Relaxed structures: Fm-3m Cs2PbCl6(100) on I-4 Cu2ZnSnS4(001)

1 cell of Cs2PbCl6(100) on 2 of Cu2ZnSnS4(001), with [01-1] along [110]; the film is strained by +4.0% and +4.0% in the plane and −3.9% along its normal. The learned potential PET-MAD placed the film on the substrate, for up to three pairs of terminations. DFT then relaxed up to 6 Å on each side of the interface, with the rest of the substrate held and the rest of the film rigid, and the same atoms of each slab alone.

The interface (24 Cl, 8 Cs, 20 Cu, 4 Pb, 40 S, 10 Sn and 10 Zn atoms), relaxed in r2SCAN+rVV10:
116
Lattice="5.3958 5.3958 0 -5.3958 5.3958 0 0 0 60.48" pbc="T T F"
Sn -2.011 4.812 6.542
Cu -0.123 2.827 7.461
S 1.45 4.235 7.66
S 3.944 6.588 7.661
S -1.204 6.821 7.743
S -4.053 4.078 7.761
Zn 2.673 2.724 8.832
Cu 0.039 0.102 8.932
Zn 2.616 7.963 8.916
Cu -0.026 5.345 8.994
S -1.45 4.073 10.347
S 4.023 4.155 10.277
S -3.949 6.685 10.332
S 1.371 6.588 10.366
Sn 0.007 2.693 11.674
Cu -2.689 5.389 11.716
Cu 2.738 5.356 11.709
Sn -0.009 8.102 11.657
S -3.968 4.091 13.108
S 1.427 4.091 13.108
S -1.427 6.701 13.108
S 3.968 6.701 13.108
Zn 0 0 14.407
Cu -2.698 2.698 14.407
Cu 2.698 2.698 14.407
Zn 0 5.396 14.407
S 1.305 1.427 15.707
S -1.305 3.968 15.707
S 1.305 6.823 15.707
S -1.305 9.364 15.707
Cu 0 2.698 17.1
Sn -2.698 5.396 17.1
Sn 2.698 5.396 17.1
Cu 0 8.094 17.1
S -1.27 1.393 18.492
S 1.27 4.003 18.492
S -1.27 6.789 18.492
S 1.27 9.399 18.492
Cu 0 0 19.792
Zn -2.698 2.698 19.792
Zn 2.698 2.698 19.792
Cu 0 5.396 19.792
S -1.393 4.125 21.092
S 4.003 4.125 21.092
S -4.003 6.666 21.092
S 1.393 6.666 21.092
Sn 0 2.698 22.484
Cu -2.698 5.396 22.484
Cu 2.698 5.396 22.484
Sn 0 8.094 22.484
S -3.968 4.091 23.876
S 1.427 4.091 23.876
S -1.427 6.701 23.876
S 3.968 6.701 23.876
Zn 0 0 25.176
Cu -2.698 2.698 25.176
Cu 2.698 2.698 25.176
Zn 0 5.396 25.176
S 1.305 1.427 26.476
S -1.305 3.968 26.476
S 1.305 6.823 26.476
S -1.305 9.364 26.476
Cu 0.005 2.697 27.76
Sn 2.704 5.396 27.864
Cu 0.001 8.09 27.905
Sn -2.711 5.386 27.976
S -1.207 1.416 29.129
S 1.232 3.944 29.136
S -1.244 6.814 29.333
S 1.211 9.358 29.359
Cu -0.05 0.123 30.647
Cu 0.067 5.194 30.604
Zn 2.753 7.982 30.567
Zn 2.585 2.822 30.711
S 1.878 6.122 31.73
S -1.27 3.846 31.845
S 3.46 4.736 31.768
S -4.001 6.675 31.904
Cu -1.908 5.913 31.965
Cl -0.784 7.47 33.065
Cs -3.822 3.93 34.212
Sn 1.202 3.449 34.377
Cl 1.096 1.369 35.84
Cl 3.199 4.265 35.852
Cl -0.802 4.072 35.969
Pb -1.225 6.906 36.224
Cl 1.377 7.2 36.683
Cl -1.613 6.854 38.819
Cl -1.312 1.51 38.918
Cs 1.324 4.261 38.937
Cs -4.076 4.245 39.074
Pb -1.35 1.521 41.449
Cl 1.212 1.496 41.447
Cl 4.014 4.356 41.45
Cl -1.321 4.082 41.451
Cl 1.486 6.945 41.451
Cs -4.048 4.217 43.941
Cs 1.351 4.217 43.942
Cl -1.351 6.918 43.916
Cl -1.349 1.522 43.973
Cl 1.486 1.55 46.438
Cl 4.075 4.082 46.438
Cl -1.381 4.356 46.437
Pb -1.35 6.917 46.437
Cl 1.211 6.892 46.434
Cs 1.345 4.217 48.892
Cl -1.35 1.527 48.952
Cs -4.043 4.22 48.991
Cl -1.35 6.913 48.966
Pb -1.352 1.521 51.473
Cl 1.196 1.544 51.463
Cl -1.329 4.068 51.471
Cl 4.021 4.369 51.457
Cl 1.496 6.892 51.465
Cs 1.353 4.213 53.63
Cl -1.353 1.512 54.018

The strained slab of Fm-3m Cs2PbCl6(100) alone (24 Cl, 8 Cs and 4 Pb atoms), relaxed in r2SCAN+rVV10:
36
Lattice="5.3958 5.3958 0 -5.3958 5.3958 0 0 0 33.6" pbc="T T F"
Cl -1.386 6.882 6.728
Cs -4.083 4.186 7.129
Cl 1.458 1.47 9.306
Cl 4.037 4.041 9.306
Cl -1.406 4.326 9.305
Pb -1.382 6.882 9.274
Cl 1.173 6.897 9.3
Cl -1.383 1.487 11.779
Cs 1.315 4.186 11.754
Cl -1.379 6.882 11.806
Cs -4.08 4.184 11.85
Pb -1.381 1.487 14.307
Cl 1.181 1.462 14.304
Cl -1.351 4.048 14.308
Cl 3.984 4.322 14.307
Cl 1.455 6.911 14.308
Cl -1.38 1.488 16.83
Cs -4.079 4.183 16.798
Cs 1.32 4.183 16.799
Cl -1.382 6.884 16.773
Cl 1.455 1.516 19.296
Cl 4.044 4.048 19.296
Cl -1.412 4.322 19.295
Pb -1.381 6.883 19.294
Cl 1.181 6.858 19.291
Cs 1.314 4.183 21.75
Cl -1.381 1.493 21.809
Cs -4.074 4.186 21.849
Cl -1.381 6.879 21.823
Pb -1.383 1.487 24.33
Cl 1.165 1.51 24.32
Cl -1.36 4.034 24.328
Cl 3.99 4.334 24.314
Cl 1.465 6.858 24.322
Cs 1.322 4.179 26.487
Cl -1.384 1.478 26.875

The interface (24 Cl, 8 Cs, 20 Cu, 4 Pb, 40 S, 10 Sn and 10 Zn atoms), relaxed in r2SCAN+rVV10:
116
Lattice="5.3958 5.3958 0 -5.3958 5.3958 0 0 0 61.44" pbc="T T F"
Cu 2.668 2.717 6.852
Zn 0.033 10.752 7.024
S -1.291 3.991 7.412
S 1.276 6.786 7.407
S 1.306 1.464 7.807
S -1.312 9.31 7.803
Cu -0.228 2.874 9.024
Sn -2.445 5.202 8.999
Sn 2.458 5.595 8.99
Cu 0.237 7.917 9.021
S -1.304 1.371 10.395
S 1.247 4.002 10.393
S -1.238 6.794 10.399
S 1.303 9.428 10.391
Zn -2.701 2.701 11.702
Zn 2.698 2.699 11.673
Cu 0.001 5.392 11.716
Cu 5.391 5.397 11.685
S -1.393 4.125 12.992
S 4.003 4.125 12.992
S -4.003 6.666 12.992
S 1.393 6.666 12.992
Sn 0 2.698 14.384
Cu -2.698 5.396 14.384
Cu 2.698 5.396 14.384
Sn 0 8.094 14.384
S -3.968 4.091 15.777
S 1.427 4.091 15.777
S -1.427 6.701 15.777
S 3.968 6.701 15.777
Zn 0 0 17.077
Cu -2.698 2.698 17.077
Cu 2.698 2.698 17.077
Zn 0 5.396 17.077
S 1.305 1.427 18.377
S -1.305 3.968 18.377
S 1.305 6.823 18.377
S -1.305 9.364 18.377
Cu 0 2.698 19.769
Sn -2.698 5.396 19.769
Sn 2.698 5.396 19.769
Cu 0 8.094 19.769
S -1.27 1.393 21.161
S 1.27 4.003 21.161
S -1.27 6.789 21.161
S 1.27 9.399 21.161
Cu 0 0 22.461
Zn -2.698 2.698 22.461
Zn 2.698 2.698 22.461
Cu 0 5.396 22.461
S -1.393 4.125 23.761
S 4.003 4.125 23.761
S -4.003 6.666 23.761
S 1.393 6.666 23.761
Sn 0 2.698 25.153
Cu -2.698 5.396 25.153
Cu 2.698 5.396 25.153
Sn 0 8.094 25.153
S -3.968 4.091 26.546
S 1.427 4.091 26.546
S -1.427 6.701 26.546
S 3.968 6.701 26.546
Cu 2.698 2.701 27.845
Cu -2.696 2.698 27.858
Zn 0.002 5.394 27.878
Zn 5.39 5.392 27.858
S 1.244 1.488 29.12
S -1.271 9.326 29.134
S -1.341 3.993 29.163
S 1.344 6.797 29.166
Sn -2.73 5.502 30.529
Cu -0.032 2.766 30.615
Sn 2.708 5.312 30.567
Cu 0.007 8.028 30.573
S -1.16 1.218 31.948
S 1.258 9.451 31.913
S 1.463 3.842 31.997
S -1.416 6.919 31.972
Cu -0.127 5.239 32.331
Zn -2.356 2.941 32.638
Cl -1.226 4.06 34.303
Cs -4 6.657 34.699
Cl 3.99 6.676 36.889
Cl 1.405 9.262 36.886
Cl -1.43 6.41 37.049
Cl 1.14 3.837 37.05
Pb -1.434 3.835 37.155
Cs 1.272 6.542 39.448
Cl -1.426 9.241 39.443
Cs -4.142 6.525 39.522
Cl -1.483 3.79 39.664
Cl 1.399 3.865 41.974
Cl 3.985 6.397 41.97
Cl -1.465 6.672 41.974
Pb -1.436 9.232 41.972
Cl 1.125 9.2 41.973
Cl -1.438 3.834 44.439
Cs -4.132 6.534 44.464
Cs 1.264 6.536 44.465
Cl -1.437 9.233 44.496
Pb -1.436 3.836 46.96
Cl 1.125 3.804 46.96
Cl -1.411 6.397 46.957
Cl 3.931 6.671 46.961
Cl 1.399 9.261 46.961
Cs 1.264 6.53 49.415
Cl -1.432 3.836 49.489
Cs -4.135 6.538 49.514
Cl -1.442 9.232 49.475
Cl 1.412 3.857 51.994
Cl 3.936 6.381 51.986
Cl -1.412 6.682 51.988
Pb -1.437 9.229 51.996
Cl 1.112 9.207 51.98
Cs 1.267 6.539 54.153
Cl -1.428 9.229 54.541
